Relaxed structures from a DFT study of C on Si's site next to O on C's site in SiC (P63mc)

They can include metastable forms and reference structures, such as a clean host or a free molecule. Learned potentials proposed many of the starting structures, and made any amorphous part.

A periodic cell (C200OSi199, charge +2), relaxed in HSE06:
400
Lattice="15.3642 0 0 -7.6821 13.3058 0 0 0 20.1129" pbc="T T T"
Si 0.001 -0.001 0.001
Si 12.291 -0.001 0
Si -1.535 2.661 -0.001
Si -3.072 5.323 0
Si 0.001 5.322 0
Si 3.071 5.321 -0.002
Si -4.609 7.986 -0.001
Si -1.537 7.986 0
Si 1.535 7.983 -0.001
Si 4.607 7.983 0
Si 7.681 7.984 0
Si -6.146 10.647 0.001
Si -0.002 10.645 -0.002
Si 3.071 10.644 0
Si 6.144 10.644 0.002
C 0.006 0.001 1.893
C 3.077 0.003 1.89
C 6.148 0.002 1.886
C 9.221 0.001 1.885
C 12.296 0.001 1.888
C -1.532 2.661 1.888
C 1.54 2.66 1.889
C 4.612 2.663 1.886
C 7.685 2.663 1.882
C 10.759 2.663 1.885
C -3.07 5.324 1.887
C 0.003 5.322 1.89
C 3.073 5.321 1.889
C 6.147 5.324 1.885
C 9.221 5.325 1.885
C -4.607 7.988 1.888
C -1.536 7.987 1.89
C 1.536 7.984 1.888
C 4.609 7.984 1.887
C 7.684 7.988 1.888
C -3.072 10.649 1.889
C -0.002 10.646 1.889
C 3.073 10.645 1.887
C 6.148 10.646 1.891
C -6.142 10.65 1.893
Si 0.004 1.775 2.517
Si 3.077 1.777 2.513
Si 6.151 1.777 2.507
Si 9.223 1.776 2.508
Si 12.295 1.775 2.512
Si -1.534 4.436 2.514
Si 1.538 4.432 2.519
Si 4.612 4.438 2.51
Si 7.686 4.439 2.508
Si 10.758 4.437 2.511
Si -3.072 7.099 2.514
Si 0 7.097 2.516
Si 3.073 7.097 2.514
Si 6.148 7.1 2.511
Si 9.221 7.1 2.512
Si -4.607 9.761 2.517
Si -1.539 9.761 2.519
Si 1.536 9.758 2.514
Si 4.61 9.758 2.513
Si 7.686 9.762 2.517
Si -6.139 12.423 2.521
Si -3.069 12.421 2.513
Si 0.004 12.421 2.51
Si 3.077 12.419 2.511
Si 6.151 12.421 2.517
C 0.007 1.773 4.417
C 3.083 1.78 4.416
C 6.155 1.78 4.406
C 9.227 1.777 4.403
C 12.298 1.775 4.407
C -1.533 4.435 4.409
C 1.54 4.427 4.422
C 4.616 4.44 4.409
C 7.689 4.441 4.403
C 10.76 4.439 4.405
C -3.071 7.1 4.409
C -0.001 7.097 4.413
C 3.073 7.096 4.41
C 6.151 7.104 4.406
C 9.223 7.103 4.407
C -4.607 9.765 4.417
C -1.543 9.765 4.422
C 1.536 9.759 4.41
C 4.612 9.759 4.408
C 7.691 9.767 4.416
C -6.128 12.43 4.428
C -3.063 12.426 4.416
C 0.008 12.423 4.409
C 3.081 12.42 4.406
C 6.158 12.422 4.416
Si 0.012 0.004 5.039
Si 3.094 0.013 5.03
Si 6.16 0.007 5.014
Si 9.231 0.004 5.02
Si 12.3 0.002 5.026
Si -1.532 2.663 5.027
Si 1.541 2.651 5.042
Si 4.622 2.67 5.014
Si 7.696 2.67 5.016
Si 10.764 2.665 5.022
Si -3.069 5.325 5.025
Si 0.001 5.32 5.031
Si 3.075 5.323 5.027
Si 6.155 5.332 5.02
Si 9.226 5.328 5.022
Si -4.606 7.987 5.027
Si -1.538 7.986 5.031
Si 1.536 7.984 5.027
Si 4.611 7.985 5.025
Si 7.688 7.99 5.026
Si 0.001 10.647 5.027
Si 3.075 10.646 5.025
Si 6.148 10.646 5.027
Si -6.137 10.653 5.039
Si -3.08 10.654 5.042
C 6.169 0.013 6.924
C 9.236 0.004 6.909
C 12.306 0.001 6.916
C -1.526 2.659 6.917
C 4.632 2.676 6.924
C 7.7 2.672 6.908
C 10.768 2.665 6.912
C -3.067 5.326 6.914
C 0.004 5.315 6.922
C 3.078 5.316 6.918
C 6.157 5.336 6.909
C 9.228 5.332 6.912
C -4.606 7.994 6.917
C -1.541 7.991 6.922
C 1.535 7.983 6.917
C 4.609 7.983 6.914
C 7.69 7.997 6.916
C 3.072 10.645 6.914
C 6.144 10.644 6.917
C -6.135 10.668 6.942
C -0.003 10.652 6.918
C -7.657 13.304 6.942
C 3.126 0.031 6.959
C 1.549 2.631 6.956
C -3.093 10.671 6.956
Si 4.67 0.923 7.486
Si 7.72 0.904 7.528
Si 10.773 0.893 7.538
Si 13.841 0.889 7.542
Si 0.008 3.538 7.55
Si 3.078 3.546 7.537
Si 6.178 3.573 7.528
Si 9.239 3.56 7.536
Si 12.302 3.553 7.541
Si -1.534 6.211 7.543
Si 1.538 6.207 7.541
Si 4.614 6.211 7.538
Si 7.696 6.223 7.538
Si 10.764 6.217 7.541
Si -3.078 8.883 7.55
Si -0.002 8.873 7.541
Si 3.072 8.87 7.541
Si 6.144 8.87 7.541
Si 9.226 8.882 7.542
Si -1.536 11.538 7.537
Si 1.54 11.536 7.538
Si 4.607 11.532 7.541
Si 7.671 11.526 7.548
Si 1.574 0.846 7.588
Si -4.626 11.586 7.588
O 4.898 1.054 9.306
C 7.717 0.908 9.423
C 10.775 0.893 9.432
C 13.854 0.886 9.437
C 0.036 3.502 9.441
C 3.101 3.491 9.428
C 6.181 3.569 9.423
C 9.241 3.562 9.43
C 12.309 3.551 9.435
C -1.53 6.213 9.437
C 1.542 6.195 9.433
C 4.611 6.199 9.432
C 7.697 6.224 9.432
C 10.766 6.224 9.435
C -3.095 8.925 9.441
C -0.01 8.883 9.433
C 3.067 8.868 9.433
C 6.139 8.863 9.435
C 9.23 8.895 9.437
C 1.528 11.539 9.432
C 4.599 11.53 9.435
C 7.654 11.516 9.444
C -1.572 11.585 9.428
C 1.703 0.718 9.554
C -4.673 11.761 9.554
Si 6.227 0.023 10.035
Si 4.669 2.721 10.035
Si 9.245 0.003 10.055
Si 1.572 2.605 10.09
Si -1.527 2.659 10.064
Si 7.718 2.682 10.056
Si 10.772 2.668 10.057
Si -3.066 5.327 10.059
Si 0.01 5.307 10.059
Si 3.079 5.311 10.055
Si 6.161 5.345 10.055
Si 9.232 5.335 10.057
Si -4.607 7.994 10.064
Si -1.545 8 10.059
Si 1.532 7.981 10.056
Si 4.6 7.977 10.057
Si 7.679 7.993 10.061
Si 3.062 10.641 10.057
Si 6.116 10.628 10.064
Si 9.16 10.64 10.09
Si -3.104 10.704 10.09
Si -0.007 10.656 10.055
Si 4.615 13.3 10.061
Si 7.649 13.258 10.09
C -5.026 13.065 10.232
C -4.677 13.267 11.693
C 6.108 0.02 11.889
C 9.209 0.002 11.936
C 4.608 2.619 11.889
C 1.521 2.657 11.946
C 7.684 2.663 11.935
C 10.755 2.662 11.94
C 13.822 2.658 11.944
C -0.004 5.316 11.941
C 3.068 5.309 11.934
C 6.142 5.314 11.936
C 9.218 5.322 11.94
C 12.29 5.322 11.942
C -1.544 7.984 11.941
C 1.528 7.979 11.939
C 4.601 7.976 11.94
C 7.674 7.976 11.943
C 10.749 7.981 11.944
C -3.084 10.634 11.946
C -0.014 10.648 11.934
C 3.062 10.642 11.94
C 6.131 10.637 11.947
C 4.598 13.303 11.943
C 9.196 10.627 11.953
C 7.655 13.296 11.953
Si 3.043 1.75 12.5
Si -3.109 12.405 12.5
Si -0.02 1.772 12.581
Si 6.152 1.778 12.563
Si 9.221 1.776 12.573
Si 12.284 1.772 12.577
Si -1.542 4.434 12.576
Si 1.529 4.436 12.574
Si 4.603 4.427 12.556
Si 7.684 4.437 12.573
Si 10.754 4.435 12.575
Si -3.077 7.093 12.576
Si -0.007 7.093 12.571
Si 3.065 7.091 12.57
Si 6.135 7.09 12.574
Si 9.213 7.092 12.577
Si -4.622 9.743 12.581
Si 4.593 9.749 12.577
Si 7.656 9.738 12.587
Si -1.54 9.751 12.574
Si 1.528 9.754 12.57
Si -6.207 12.384 12.57
Si -0.01 12.418 12.556
Si 3.061 12.414 12.574
Si 6.115 12.406 12.587
C 3.068 1.747 14.403
C 6.143 1.773 14.443
C 4.603 4.42 14.443
C -6.148 12.418 14.444
C -3.099 12.428 14.403
C -0.017 12.421 14.443
C -0.009 1.769 14.461
C 9.215 1.773 14.459
C 12.286 1.771 14.464
C -1.541 4.432 14.464
C 1.532 4.428 14.458
C 7.679 4.433 14.459
C 10.751 4.434 14.463
C -3.078 7.095 14.464
C -0.007 7.093 14.46
C 3.066 7.089 14.458
C 6.138 7.09 14.462
C 9.212 7.094 14.464
C -4.619 9.753 14.461
C -1.545 9.758 14.458
C 1.526 9.756 14.458
C 4.599 9.752 14.464
C 7.671 9.752 14.468
C 3.063 12.416 14.462
C 6.135 12.412 14.468
Si 6.13 0 15.063
Si 9.209 0 15.08
Si 4.601 2.648 15.063
Si 1.533 2.651 15.068
Si 7.68 2.661 15.081
Si 10.751 2.66 15.087
Si 13.819 2.66 15.089
Si -0.006 5.319 15.086
Si 3.068 5.316 15.08
Si 6.14 5.315 15.08
Si 9.216 5.32 15.087
Si 12.287 5.32 15.088
Si -1.542 7.981 15.086
Si 1.529 7.98 15.084
Si 4.601 7.978 15.087
Si 7.674 7.976 15.091
Si 10.749 7.977 15.089
Si -3.083 10.647 15.068
Si -0.009 10.644 15.08
Si 3.063 10.641 15.087
Si 6.133 10.638 15.094
Si 9.21 10.636 15.085
Si -4.616 13.302 15.072
Si 4.598 13.304 15.091
Si 7.67 13.304 15.085
C 1.538 2.654 16.955
C 4.601 2.654 16.95
C 7.676 2.658 16.963
C 10.751 2.659 16.97
C 13.825 2.658 16.971
C -0.002 5.32 16.969
C 3.071 5.318 16.964
C 6.139 5.318 16.964
C 9.215 5.321 16.97
C 12.289 5.321 16.972
C -1.54 7.983 16.969
C 1.533 7.982 16.968
C 4.604 7.98 16.97
C 7.677 7.981 16.972
C 10.751 7.983 16.971
C -0.005 10.646 16.964
C 3.067 10.643 16.97
C 6.14 10.642 16.974
C 9.213 10.645 16.966
C -3.078 10.65 16.955
C -4.614 13.303 16.955
C -1.547 13.303 16.95
C 1.529 13.303 16.964
C 4.604 13.303 16.972
C 7.679 13.301 16.966
Si 1.533 0.884 17.595
Si 4.604 0.884 17.59
Si 7.675 0.884 17.591
Si 10.749 0.886 17.599
Si 13.824 0.885 17.601
Si 0 3.545 17.595
Si 3.07 3.545 17.592
Si 6.139 3.544 17.591
Si 9.215 3.547 17.598
Si 12.289 3.547 17.601
Si -1.539 6.209 17.601
Si 1.534 6.208 17.598
Si 4.605 6.207 17.598
Si 7.678 6.206 17.599
Si 10.752 6.208 17.601
Si -3.076 8.873 17.595
Si -0.003 8.87 17.598
Si 3.068 8.869 17.6
Si 6.14 8.867 17.603
Si 9.214 8.869 17.601
Si -4.613 11.531 17.595
Si -1.541 11.531 17.592
Si 1.531 11.53 17.598
Si 4.603 11.529 17.603
Si 7.676 11.529 17.602
C 1.537 0.886 19.488
C 4.608 0.887 19.484
C 7.679 0.886 19.484
C 10.753 0.886 19.491
C 13.829 0.885 19.492
C 0.002 3.547 19.488
C 3.072 3.546 19.486
C 6.142 3.547 19.484
C 9.217 3.548 19.489
C 12.292 3.548 19.492
C -1.536 6.21 19.493
C 1.536 6.209 19.49
C 4.607 6.208 19.49
C 7.68 6.209 19.491
C 10.755 6.211 19.492
C -3.074 8.874 19.488
C -0.001 8.872 19.49
C 3.071 8.87 19.492
C 6.143 8.87 19.494
C 9.217 8.873 19.492
C -4.611 11.533 19.488
C -1.539 11.533 19.486
C 1.534 11.531 19.49
C 4.607 11.531 19.494
C 7.681 11.532 19.493
Si 3.073 0 20.11
Si 6.144 0 20.107
Si 9.217 -0.001 20.109
Si 1.537 2.66 20.111
Si 4.608 2.661 20.107
Si 7.681 2.661 20.106
Si 10.755 2.661 20.11
Si 6.144 5.322 20.109
Si 9.218 5.323 20.11
Si -3.074 10.646 20.111

A periodic cell (C200OSi199, charge +1, net moment 1 μB), relaxed in HSE06:
400
Lattice="15.3642 0 0 -7.6821 13.3058 0 0 0 20.1129" pbc="T T T"
Si 0.002 0 -0.002
Si 3.073 0 -0.002
Si 6.144 0 -0.002
Si 9.217 0 -0.001
Si 12.293 0 -0.001
Si -1.535 2.66 -0.001
Si 1.538 2.661 0.003
Si 4.608 2.661 0.003
Si 7.68 2.66 -0.001
Si 10.755 2.66 -0.001
Si 0.001 5.323 0
Si 3.073 5.323 0.003
Si 6.145 5.323 0
Si 1.536 7.986 -0.001
Si 4.609 7.986 -0.001
Si 3.073 10.646 -0.002
C -1.534 2.657 1.888
C 1.539 2.655 1.893
C 4.606 2.655 1.893
C 7.68 2.657 1.888
C 10.755 2.657 1.886
C 0.002 5.318 1.888
C 3.073 5.319 1.891
C 6.143 5.318 1.888
C 9.218 5.318 1.884
C 12.292 5.318 1.884
C -1.536 7.981 1.884
C 1.536 7.983 1.886
C 4.609 7.983 1.886
C 7.682 7.981 1.884
C 10.755 7.98 1.882
C -6.146 10.642 1.886
C -3.073 10.642 1.886
C -0.001 10.645 1.888
C 3.073 10.644 1.887
C 6.147 10.645 1.888
C -7.68 13.303 1.889
C -4.609 13.301 1.89
C -1.539 13.303 1.889
C 1.534 13.303 1.888
C 4.611 13.303 1.888
Si 0.002 1.77 2.519
Si 3.073 1.765 2.525
Si 6.143 1.77 2.519
Si 9.217 1.772 2.515
Si 12.292 1.772 2.515
Si -1.535 4.431 2.513
Si 1.538 4.429 2.52
Si 4.608 4.429 2.52
Si 7.681 4.431 2.513
Si 10.755 4.431 2.512
Si -3.072 7.091 2.509
Si 0.002 7.092 2.512
Si 3.073 7.094 2.515
Si 6.144 7.092 2.512
Si 9.218 7.091 2.509
Si -4.609 9.752 2.508
Si -1.536 9.754 2.511
Si 1.536 9.757 2.514
Si 4.609 9.757 2.514
Si 7.682 9.754 2.511
Si -6.145 12.414 2.516
Si -3.073 12.414 2.516
Si -0.003 12.418 2.519
Si 3.073 12.418 2.515
Si 6.149 12.418 2.519
C 0.004 1.767 4.416
C 3.073 1.752 4.431
C 6.141 1.767 4.416
C 9.217 1.77 4.408
C 12.293 1.77 4.408
C -1.534 4.428 4.407
C 1.54 4.422 4.416
C 4.606 4.422 4.416
C 7.679 4.428 4.407
C 10.755 4.429 4.405
C -3.071 7.087 4.403
C 0.003 7.088 4.406
C 3.073 7.092 4.408
C 6.142 7.088 4.406
C 9.217 7.087 4.403
C -4.609 9.746 4.405
C -1.536 9.749 4.409
C 7.681 9.749 4.409
C 1.535 9.756 4.408
C 4.61 9.756 4.408
C -6.145 12.407 4.417
C -3.074 12.407 4.417
C -0.008 12.418 4.418
C 3.073 12.418 4.411
C 6.153 12.418 4.418
Si 0.01 0 5.044
Si 6.136 0 5.044
Si 9.216 -0.001 5.031
Si 12.294 -0.001 5.031
Si 1.539 2.647 5.047
Si 4.607 2.647 5.047
Si -1.534 2.656 5.03
Si 7.68 2.655 5.03
Si 10.755 2.656 5.027
Si 0.003 5.313 5.028
Si 3.073 5.317 5.031
Si 6.142 5.313 5.028
Si 9.217 5.312 5.024
Si 12.293 5.312 5.024
Si -1.533 7.971 5.021
Si 1.537 7.98 5.026
Si 4.608 7.98 5.026
Si 7.679 7.971 5.021
Si 10.755 7.967 5.018
Si -3.072 10.63 5.017
Si -0.001 10.642 5.027
Si 3.073 10.644 5.028
Si 6.146 10.642 5.027
Si 9.218 10.63 5.017
Si -4.609 13.281 5.044
C 0.026 0.001 6.946
C 6.119 0.001 6.947
C 9.211 -0.001 6.92
C 12.299 -0.001 6.92
C 1.548 2.637 6.942
C 4.597 2.637 6.942
C -1.53 2.653 6.917
C 7.675 2.653 6.917
C 10.755 2.654 6.914
C 0.007 5.31 6.916
C 3.073 5.321 6.917
C 6.138 5.31 6.916
C 9.215 5.309 6.912
C 12.294 5.309 6.912
C -1.531 7.966 6.909
C 1.536 7.982 6.914
C 4.609 7.982 6.914
C 7.676 7.966 6.909
C 10.755 7.962 6.908
C -3.072 10.618 6.923
C -0.007 10.642 6.917
C 3.073 10.645 6.916
C 6.152 10.642 6.917
C 9.218 10.618 6.923
C -4.609 13.245 6.968
Si 7.668 0.884 7.549
Si 10.755 0.883 7.544
Si 13.841 0.884 7.549
Si 0.007 3.536 7.55
Si 6.138 3.536 7.55
Si 9.215 3.536 7.542
Si 12.294 3.536 7.542
Si -1.531 6.191 7.54
Si 1.537 6.208 7.544
Si 4.608 6.208 7.544
Si 7.677 6.191 7.54
Si 10.755 6.186 7.538
Si -3.068 8.831 7.53
Si 9.214 8.831 7.53
Si -0.001 8.864 7.54
Si 3.073 8.87 7.542
Si 6.146 8.864 7.54
Si -4.609 11.464 7.495
Si -1.541 11.529 7.538
Si 1.533 11.531 7.541
Si 4.612 11.531 7.541
Si 7.686 11.529 7.538
Si 1.58 0.869 7.609
Si 4.565 0.869 7.609
Si 3.073 3.553 7.558
O -4.609 11.178 9.297
C 7.627 0.879 9.439
C 10.755 0.879 9.436
C 13.883 0.879 9.439
C 0.01 3.54 9.44
C 6.135 3.54 9.44
C 9.213 3.531 9.435
C 12.297 3.531 9.435
C 3.073 3.577 9.446
C -1.534 6.193 9.432
C 1.534 6.219 9.436
C 4.611 6.219 9.436
C 7.679 6.193 9.432
C 10.755 6.183 9.43
C -3.074 8.829 9.423
C 9.219 8.829 9.423
C -0.009 8.873 9.432
C 3.073 8.878 9.433
C 6.154 8.873 9.432
C -1.598 11.531 9.427
C 1.52 11.534 9.433
C 4.625 11.534 9.433
C 7.744 11.531 9.427
C 1.725 0.861 9.545
C 4.421 0.861 9.545
Si -3.053 10.565 10.035
Si 9.198 10.565 10.035
Si 0.08 0.005 10.076
Si 6.065 0.005 10.076
Si 9.197 0.001 10.057
Si 12.312 0.001 10.057
Si -1.523 2.656 10.061
Si 1.559 2.684 10.082
Si 4.587 2.684 10.082
Si 7.669 2.656 10.061
Si 10.755 2.653 10.058
Si 0.007 5.319 10.06
Si 3.073 5.344 10.063
Si 6.138 5.319 10.06
Si 9.214 5.304 10.056
Si 12.296 5.304 10.056
Si 10.755 7.942 10.055
Si -1.526 7.96 10.055
Si 1.536 7.992 10.056
Si 4.61 7.992 10.056
Si 7.672 7.96 10.055
Si -0.017 10.645 10.054
Si 6.162 10.645 10.054
Si 3.073 10.651 10.055
C 3.073 0.49 10.24
C 3.073 0.089 11.748
C 0.004 0.011 11.942
C 6.141 0.011 11.942
C 9.213 0.006 11.94
C 12.297 0.006 11.94
C -1.534 2.666 11.944
C 7.68 2.666 11.944
C 10.755 2.662 11.942
C -3.073 5.321 11.94
C -0.002 5.334 11.944
C 3.073 5.341 11.948
C 6.147 5.334 11.944
C 9.218 5.321 11.94
C -1.542 7.99 11.937
C 1.534 7.996 11.941
C 4.612 7.996 11.941
C 7.687 7.99 11.937
C 10.755 7.978 11.935
C -6.113 10.662 11.889
C -3.106 10.662 11.889
C -0.01 10.655 11.933
C 3.073 10.654 11.938
C 6.155 10.655 11.933
C 1.534 2.691 11.956
C 4.612 2.691 11.956
Si -6.118 12.459 12.5
Si -3.101 12.459 12.5
Si 0.003 1.791 12.575
Si 3.073 1.815 12.564
Si 6.142 1.791 12.575
Si 9.217 1.779 12.573
Si 12.293 1.779 12.573
Si -1.535 4.44 12.574
Si 7.68 4.44 12.574
Si 10.755 4.435 12.572
Si 1.535 4.459 12.582
Si 4.61 4.459 12.582
Si -3.072 7.093 12.57
Si -0.001 7.107 12.573
Si 3.073 7.112 12.575
Si 6.146 7.107 12.573
Si 9.218 7.093 12.57
Si -4.609 9.751 12.559
Si -1.543 9.768 12.552
Si 1.534 9.768 12.568
Si 4.612 9.768 12.568
Si 7.689 9.768 12.552
Si -0.005 12.428 12.569
Si 3.073 12.428 12.568
Si 6.151 12.428 12.569
C -4.609 9.761 14.443
C -1.548 9.771 14.443
C 7.693 9.771 14.443
C -6.125 12.436 14.41
C -3.094 12.436 14.41
C 0.002 1.785 14.461
C 3.073 1.787 14.455
C 6.144 1.785 14.461
C 9.217 1.78 14.463
C 12.293 1.78 14.463
C -1.535 4.442 14.464
C 7.681 4.442 14.464
C 10.755 4.439 14.463
C 1.536 4.45 14.469
C 4.609 4.45 14.469
C -3.074 7.1 14.459
C -0.002 7.108 14.462
C 3.073 7.11 14.464
C 6.148 7.108 14.462
C 9.219 7.1 14.459
C 1.533 9.768 14.458
C 4.612 9.768 14.458
C -0.005 12.427 14.456
C 3.073 12.427 14.459
C 6.151 12.427 14.456
Si 0.01 0.008 15.065
Si 3.073 0.016 15.071
Si 6.136 0.008 15.065
Si 9.217 0.006 15.083
Si 12.293 0.006 15.083
Si -1.536 2.668 15.086
Si 1.536 2.674 15.084
Si 4.609 2.674 15.084
Si 7.682 2.668 15.086
Si 10.755 2.665 15.086
Si -3.073 5.326 15.085
Si -0.002 5.333 15.088
Si 3.073 5.336 15.091
Si 6.147 5.333 15.088
Si 9.218 5.326 15.085
Si -4.609 7.987 15.079
Si -1.541 7.993 15.078
Si 1.535 7.994 15.085
Si 4.61 7.994 15.085
Si 7.686 7.993 15.078
Si -6.138 10.661 15.062
Si -3.081 10.661 15.062
Si -0.005 10.654 15.077
Si 3.073 10.653 15.081
Si 6.15 10.654 15.077
C 0.007 0.003 16.956
C 3.073 0.007 16.958
C 6.139 0.003 16.956
C 9.217 0.003 16.968
C 12.293 0.003 16.968
C -1.535 2.665 16.97
C 1.537 2.668 16.97
C 4.608 2.668 16.97
C 7.681 2.665 16.97
C 10.755 2.664 16.971
C -3.073 5.326 16.97
C -0.001 5.329 16.973
C 3.073 5.33 16.974
C 6.146 5.329 16.973
C 9.218 5.326 16.97
C -4.609 7.99 16.963
C -1.538 7.991 16.964
C 1.535 7.99 16.97
C 4.61 7.99 16.97
C 7.683 7.991 16.964
C -0.003 10.649 16.963
C 3.073 10.649 16.967
C 6.149 10.649 16.963
C -6.143 10.655 16.952
C -3.075 10.655 16.952
Si 1.538 0.892 17.595
Si 4.608 0.892 17.595
Si 7.678 0.889 17.594
Si 10.755 0.889 17.599
Si 13.831 0.889 17.594
Si 0 3.553 17.601
Si 3.073 3.554 17.602
Si 6.145 3.553 17.601
Si 9.218 3.551 17.6
Si 12.292 3.551 17.6
Si -1.537 6.215 17.598
Si 1.536 6.215 17.602
Si 4.61 6.215 17.602
Si 7.683 6.215 17.598
Si 10.755 6.214 17.597
Si -3.074 8.879 17.59
Si -0.001 8.876 17.597
Si 3.073 8.876 17.599
Si 6.147 8.876 17.597
Si 9.219 8.879 17.59
Si -4.609 11.54 17.59
Si -1.539 11.537 17.591
Si 1.535 11.535 17.596
Si 4.611 11.535 17.596
Si 7.684 11.537 17.591
C 1.537 0.888 19.489
C 4.608 0.888 19.489
C 7.679 0.886 19.488
C 10.755 0.886 19.491
C 13.83 0.886 19.488
C 0.002 3.549 19.493
C 3.073 3.55 19.494
C 6.144 3.549 19.493
C 9.218 3.548 19.491
C 12.292 3.548 19.491
C -1.536 6.211 19.49
C 1.537 6.211 19.494
C 4.609 6.211 19.494
C 7.682 6.211 19.49
C 10.755 6.211 19.489
C -3.073 8.874 19.484
C -0.001 8.873 19.489
C 3.073 8.873 19.491
C 6.146 8.873 19.489
C 9.219 8.874 19.484
C -4.609 11.534 19.485
C -1.538 11.533 19.486
C 1.535 11.532 19.489
C 4.61 11.532 19.489
C 7.684 11.533 19.486
Si -3.073 5.322 20.11
Si 9.218 5.322 20.11
Si -4.609 7.985 20.106
Si -1.537 7.985 20.109
Si 7.682 7.985 20.109
Si -6.145 10.646 20.108
Si -3.073 10.646 20.108
Si -0.001 10.646 20.111
Si 6.147 10.646 20.111
